Relaxed point defects in Hf2Ga2Al (Fdd2)

Each is one defect in a periodic cell, named by the atoms that it adds and removes. Nearby atoms may have rearranged, and its site needn't be the most stable one. Unless it was free, the lattice is the bulk crystal's, which may come from another functional.

One interstitial H atom (Al8Ga16HHf16), relaxed in r2SCAN with the lattice free:
41
Lattice="9.3412 0.0127 0.009 -4.6664 6.9448 -5.3822 -4.6561 6.9571 5.389" pbc="T T T"
Al 4.645 6.943 -4.514
Hf 1.636 6.219 -4.053
Hf -1.671 7.651 -4.057
Hf -0.7 4.186 -2.719
Hf 0.665 9.697 -2.687
Ga 3.984 5.274 -2.631
Ga -4.023 8.595 -2.633
Al -0.019 6.941 -1.846
Hf -3.041 6.205 -1.368
Hf 3.003 7.668 -1.36
Ga 2.977 1.804 -1.281
Ga 1.649 5.128 -1.293
Ga -1.691 8.748 -1.282
Ga -3.012 12.064 -1.284
Al 6.998 3.457 -0.536
Al 2.324 10.419 -0.484
Hf 0.662 2.74 -0.021
Hf 3.95 4.186 -0.023
Ga -0.687 5.267 0.05
Hf -4.003 9.679 -0.012
Hf -0.699 11.138 -0.009
Ga 5.321 1.681 0.091
Ga 0.642 8.599 0.063
Ga -5.336 12.221 0.067
Al 4.647 6.943 0.854
Ga -3.075 5.059 1.34
Hf 1.637 6.215 1.331
Ga 7.649 1.827 1.409
Hf -1.658 7.642 1.357
Ga 2.983 8.758 1.413
Ga -7.68 12.064 1.403
Al 2.316 3.461 2.193
Al -2.35 10.414 2.2
Hf -0.713 4.208 2.676
Ga -4.019 8.593 2.748
Hf 0.665 9.691 2.678
Ga 3.984 5.285 2.755
H -1.493 6.156 2.758
Al 0.077 6.997 3.605
Hf -3.034 6.208 4.021
Hf 3.016 7.673 4.036

One Hf vacancy (Al12Ga24Hf23), relaxed in r2SCAN:
59
Lattice="-9.3318 0 0 0 -6.9623 -8.0674 0 -6.9623 8.0674" pbc="T T T"
Al -9.304 -6.94 -7.198
Hf -3.029 -7.679 -6.732
Hf -6.276 -6.297 -6.711
Ga -0.659 -8.632 -5.337
Ga -8.655 -5.286 -5.31
Al -4.66 -6.928 -4.505
Hf -7.69 -7.664 -4.058
Ga -2.995 -8.764 -3.979
Hf -1.611 -6.24 -4.042
Ga -6.332 -5.041 -4.038
Al -6.977 -10.455 -3.185
Al -2.339 -3.487 -3.153
Hf -3.981 -11.142 -2.672
Hf -0.698 -9.706 -2.729
Hf -8.646 -4.218 -2.682
Hf -5.334 -2.733 -2.686
Ga -5.342 -8.605 -2.649
Ga -4.003 -5.294 -2.623
Al -9.295 -6.99 -1.817
Hf -6.299 -6.243 -1.359
Hf -3.014 -7.703 -1.348
Ga -1.664 -5.172 -1.277
Ga -2.985 -1.79 -1.281
Ga -6.457 -12.057 -1.16
Ga -7.666 -8.881 -1.226
Al -2.361 -10.435 -0.452
Al -6.987 -3.491 -0.505
Hf -5.257 -9.655 -0.042
Hf -3.962 -4.201 -0.009
Hf -0.691 -2.78 -0.002
Ga -4.025 -12.232 0.059
Ga -0.622 -8.648 0.074
Ga -8.666 -5.301 0.068
Ga -5.318 -1.679 0.052
Al -4.651 -6.944 0.876
Hf -7.685 -7.637 1.338
Ga -1.674 -12.128 1.395
Ga -2.969 -8.755 1.413
Hf -1.641 -6.231 1.366
Ga -6.327 -5.129 1.419
Ga -7.664 -1.84 1.388
Al -7.19 -10.463 1.81
Al -2.335 -3.483 2.219
Hf -3.953 -11.152 2.666
Hf -0.704 -9.733 2.717
Ga -5.377 -8.69 2.727
Hf -8.652 -4.209 2.698
Hf -5.35 -2.731 2.687
Ga -4.017 -5.296 2.773
Al -9.312 -6.971 3.594
Ga -7.642 -8.864 4.037
Hf -3.012 -7.699 4.023
Hf -6.331 -6.259 4.049
Ga -1.683 -5.16 4.109
Ga -0.656 -8.653 5.443
Ga -8.683 -5.286 5.523
Al -4.686 -6.926 6.251
Hf -7.674 -7.701 6.694
Hf -1.649 -6.267 6.707

One Ga vacancy (Al12Ga23Hf24), relaxed in r2SCAN:
59
Lattice="-9.3318 0 0 0 -6.9623 -8.0674 0 -6.9623 8.0674" pbc="T T T"
Al -9.284 -6.886 -7.099
Hf -3.013 -7.67 -6.733
Hf -6.297 -6.241 -6.721
Ga -0.641 -8.608 -5.316
Al -4.645 -6.957 -4.507
Hf -1.6 -6.203 -4.09
Ga -2.964 -8.751 -3.965
Hf -7.666 -7.709 -4.048
Ga -6.374 -5.186 -3.999
Al -6.994 -10.458 -3.175
Al -2.297 -3.484 -3.177
Hf -3.973 -11.166 -2.702
Hf -0.679 -9.743 -2.693
Hf -8.629 -4.2 -2.715
Hf -5.358 -2.762 -2.695
Ga -5.318 -8.637 -2.627
Ga -4.004 -5.275 -2.647
Al -9.33 -6.952 -1.885
Hf -6.293 -6.238 -1.359
Ga -6.331 -12.117 -1.29
Ga -7.664 -8.764 -1.299
Hf -3.03 -7.667 -1.346
Ga -1.667 -5.149 -1.285
Ga -2.993 -1.819 -1.284
Al -2.344 -10.436 -0.493
Al -7.011 -3.479 -0.496
Hf -8.65 -11.153 -0.04
Hf -5.383 -9.737 0.004
Ga -0.669 -8.61 0.03
Ga -8.673 -5.304 0.043
Hf -3.98 -4.211 -0.006
Hf -0.686 -2.753 -0.014
Ga -3.994 -12.255 0.074
Ga -5.326 -1.669 0.059
Al -4.693 -6.976 0.886
Hf -7.7 -7.696 1.339
Hf -1.648 -6.245 1.339
Ga -1.624 -12.071 1.409
Ga -3.013 -8.777 1.391
Ga -6.345 -5.139 1.404
Ga -7.661 -1.801 1.413
Al -2.328 -3.468 2.205
Al -7.127 -10.549 2.258
Hf -3.959 -11.168 2.684
Hf -0.72 -9.697 2.664
Ga -5.366 -8.698 2.737
Ga -4.004 -5.29 2.75
Hf -8.645 -4.207 2.674
Hf -5.346 -2.753 2.691
Al -0.006 -6.964 3.536
Hf -3.039 -7.7 4.011
Hf -6.302 -6.266 4.018
Ga -7.675 -8.796 4.094
Ga -1.676 -5.152 4.097
Ga -0.661 -8.616 5.441
Ga -8.663 -5.312 5.435
Al -4.656 -6.961 6.242
Hf -7.701 -7.675 6.739
Hf -1.633 -6.249 6.735

One Al vacancy (Al11Ga24Hf24), relaxed in r2SCAN:
59
Lattice="-9.3318 0 0 0 -6.9623 -8.0674 0 -6.9623 8.0674" pbc="T T T"
Hf -3.126 -7.689 -6.721
Hf -6.206 -6.236 -6.721
Ga -0.683 -8.408 -5.465
Ga -8.648 -5.517 -5.465
Al -4.666 -6.962 -4.464
Ga -2.992 -8.765 -3.962
Hf -7.678 -7.72 -4.024
Hf -1.653 -6.205 -4.024
Ga -6.34 -5.16 -3.962
Al -6.996 -10.451 -3.164
Al -2.336 -3.474 -3.164
Hf -3.959 -11.162 -2.671
Hf -0.687 -9.701 -2.717
Hf -8.644 -4.224 -2.717
Hf -5.373 -2.762 -2.671
Ga -5.316 -8.649 -2.607
Ga -4.016 -5.276 -2.607
Al 0 -6.962 -1.848
Ga -6.34 -12.12 -1.27
Ga -7.654 -8.77 -1.276
Hf -3.03 -7.683 -1.332
Hf -6.302 -6.242 -1.332
Ga -1.677 -5.155 -1.276
Ga -2.992 -1.805 -1.27
Al -2.275 -10.464 -0.434
Al -7.057 -3.461 -0.434
Ga -3.969 -12.243 0.041
Hf -8.621 -11.133 -0.017
Hf -5.349 -9.729 0.014
Hf -3.983 -4.195 0.014
Hf -0.711 -2.791 -0.017
Ga -5.363 -1.681 0.041
Ga -0.657 -8.608 0.076
Ga -8.675 -5.316 0.076
Al -4.666 -6.962 0.902
Ga -1.529 -12.363 1.308
Hf -7.674 -7.7 1.349
Hf -1.658 -6.225 1.349
Ga -7.803 -1.562 1.308
Ga -2.976 -8.78 1.421
Ga -6.355 -5.145 1.421
Al -7.013 -10.492 2.223
Al -2.319 -3.432 2.223
Hf -3.924 -11.205 2.663
Hf -0.696 -9.822 2.671
Hf -8.636 -4.103 2.671
Hf -5.408 -2.72 2.663
Ga -5.315 -8.677 2.762
Ga -4.017 -5.247 2.762
Al 0 -6.962 3.547
Hf -3.031 -7.658 4.024
Hf -6.301 -6.267 4.024
Ga -7.669 -8.8 4.085
Ga -1.663 -5.124 4.085
Ga -0.664 -8.631 5.447
Ga -8.668 -5.293 5.447
Al -4.666 -6.962 6.25
Hf -7.69 -7.674 6.681
Hf -1.642 -6.25 6.681
